Relaxed surfaces of Co7Pt (Fm-3m)

Miller indices refer to the conventional cell with roughly a = 7.1 Å. A slab's termination, or an adsorbate's site, needn't be the most stable one. Unless it was free, the lattice is the bulk crystal's, which may come from another functional.

A (111) slab (21 Co and 3 Pt atoms, net moment 36.5 μB), relaxed in PBEsol with the first 8 atoms held:
24
Lattice="5.0145 0 0 -2.5072 4.3427 0 0 0 24.4558" pbc="T T F"
Co 0 1.448 11.204
Pt 2.507 1.448 11.204
Co -1.254 3.619 11.204
Co 1.254 3.619 11.204
Co 1.254 0.724 13.251
Co 3.761 0.724 13.251
Co 0 2.895 13.251
Co 2.507 2.895 13.251
Pt 0 2.895 7.052
Co 1.249 0.721 7.21
Co 3.765 0.721 7.21
Co 2.507 2.9 7.21
Co -1.246 2.176 9.131
Co 1.246 2.176 9.131
Co 0 4.334 9.131
Co 0 0 9.16
Pt 0 0 15.31
Co -1.246 2.176 15.326
Co 1.246 2.176 15.326
Co 0 4.334 15.326
Co 2.507 1.448 17.265
Co 0 1.491 17.318
Co -1.216 3.597 17.318
Co 1.216 3.597 17.318

A (110) slab (35 Co and 5 Pt atoms, net moment 61.6 μB), relaxed in PBEsol with the first 16 atoms held:
40
Lattice="5.0145 0 0 0 7.0916 0 0 0 25.5026" pbc="T T F"
Co 0 0 10.871
Co 2.507 0 10.871
Pt 0 3.546 10.871
Co 2.507 3.546 10.871
Co 1.254 1.773 12.124
Co 3.761 1.773 12.124
Co 1.254 5.319 12.124
Co 3.761 5.319 12.124
Co 0 0 13.378
Pt 2.507 0 13.378
Co 0 3.546 13.378
Co 2.507 3.546 13.378
Co 1.254 1.773 14.632
Co 3.761 1.773 14.632
Co 1.254 5.319 14.632
Co 3.761 5.319 14.632
Co 1.211 1.912 7.276
Co 3.804 1.912 7.276
Co 1.211 5.18 7.276
Co 3.804 5.18 7.276
Pt 2.507 0 8.177
Co 0 0 8.291
Co 0 3.546 8.376
Co 2.507 3.546 8.403
Co 1.264 1.728 9.624
Co 3.751 1.728 9.624
Co 1.264 5.364 9.624
Co 3.751 5.364 9.624
Co 0 0 15.868
Co 2.507 0 15.918
Pt 0 3.546 15.886
Co 2.507 3.546 15.855
Co 1.252 1.762 17.178
Co 3.763 1.762 17.178
Co 1.252 5.33 17.178
Co 3.763 5.33 17.178
Co 0 0 18.209
Co 2.507 3.546 18.192
Co 0 3.546 18.318
Pt 2.507 0 18.423

A (331) slab (49 Co and 7 Pt atoms, net moment 86.4 μB), relaxed in PBEsol with the first 20 atoms held:
56
Lattice="5.0145 0 0 2.5072 10.9288 0 0 0 25.6084" pbc="T T F"
Co 2.507 4.602 11.177
Pt 5.014 4.602 11.177
Co 3.761 10.066 11.177
Co 6.268 10.066 11.177
Co 2.507 1.15 11.991
Co 5.014 1.15 11.991
Co 3.761 6.615 11.991
Co 6.268 6.615 11.991
Co 1.254 3.164 12.804
Co 3.761 3.164 12.804
Pt 2.507 8.628 12.804
Co 5.014 8.628 12.804
Co 2.507 5.177 13.618
Co 5.014 5.177 13.618
Co 3.761 10.641 13.618
Co 6.268 10.641 13.618
Pt 2.507 1.726 14.431
Co 5.014 1.726 14.431
Co 3.761 7.19 14.431
Co 6.268 7.19 14.431
Co 2.507 0.053 7.193
Co 5.014 0.058 7.312
Pt 2.507 7.466 7.897
Co 1.227 2.046 7.987
Co 3.788 2.046 7.987
Co 5.014 7.514 8.114
Co 5.014 3.979 8.734
Co 3.76 9.473 8.704
Co 6.269 9.473 8.704
Co 2.507 4.007 8.805
Co 3.75 6.022 9.513
Co 6.279 6.022 9.513
Pt 2.507 0.567 9.555
Co 5.014 0.598 9.569
Co 2.507 8.03 10.332
Co 1.25 2.601 10.352
Co 3.764 2.601 10.352
Co 5.014 8.048 10.384
Co 1.248 3.772 15.22
Co 3.766 3.772 15.22
Co 5.014 9.197 15.231
Co 2.507 9.194 15.268
Co 1.242 0.255 16.057
Co 3.773 0.255 16.057
Co 2.507 5.764 16.092
Pt 5.014 5.785 16.185
Co 5.014 2.287 16.844
Co 3.754 7.83 16.789
Co 6.275 7.83 16.789
Co 2.507 2.295 16.874
Co 1.293 4.149 17.54
Co 3.721 4.149 17.54
Co 5.014 9.828 17.584
Pt 2.507 9.784 17.75
Co 1.286 0.935 18.311
Co 3.728 0.935 18.311

A (211) slab (56 Co and 8 Pt atoms, net moment 98.8 μB), relaxed in PBEsol with the first 20 atoms held:
64
Lattice="5.0145 0 0 0 12.2829 0 0 0 25.8005" pbc="T T F"
Co 1.254 2.047 11.453
Co 3.761 2.047 11.453
Co 1.254 8.189 11.453
Co 3.761 8.189 11.453
Co 0 0 12.176
Co 2.507 0 12.176
Co 0 6.141 12.176
Pt 2.507 6.141 12.176
Co 1.254 4.094 12.9
Co 3.761 4.094 12.9
Co 1.254 10.236 12.9
Co 3.761 10.236 12.9
Pt 0 2.047 13.624
Co 2.507 2.047 13.624
Co 0 8.189 13.624
Co 2.507 8.189 13.624
Co 1.254 0 14.348
Co 3.761 0 14.348
Co 1.254 6.141 14.348
Co 3.761 6.141 14.348
Co 1.186 1.911 7.213
Co 3.828 1.911 7.213
Pt 0 6.163 7.809
Co 2.507 12.229 7.918
Co 2.507 6.1 7.999
Co 0 12.244 7.961
Co 1.229 4.115 8.556
Co 3.786 4.115 8.556
Co 1.299 10.243 8.587
Co 3.716 10.243 8.587
Co 0 2.051 9.275
Pt 2.507 2.076 9.27
Co 0 8.19 9.262
Co 2.507 8.187 9.286
Co 1.229 6.161 9.99
Co 3.786 6.161 9.99
Co 1.268 12.278 10.015
Co 3.746 12.278 10.015
Co 0 4.101 10.728
Co 2.507 4.101 10.726
Pt 0 10.23 10.722
Co 2.507 10.233 10.713
Co 0 4.116 15.077
Co 2.507 4.092 15.051
Co 0 10.226 15.056
Pt 2.507 10.239 15.084
Co 1.268 2.059 15.809
Co 3.746 2.059 15.809
Co 1.229 8.163 15.758
Co 3.786 8.163 15.758
Co 0 0.016 16.461
Co 2.507 0.032 16.518
Co 2.507 6.108 16.471
Pt 0 6.145 16.668
Co 1.264 4.055 17.139
Co 3.751 4.055 17.139
Co 1.22 10.269 17.268
Co 3.794 10.269 17.268
Co 2.507 8.242 17.717
Co 0 8.37 17.805
Co 0 2.004 17.854
Pt 2.507 2.046 18.022
Co 1.195 12.229 18.504
Co 3.82 12.229 18.504
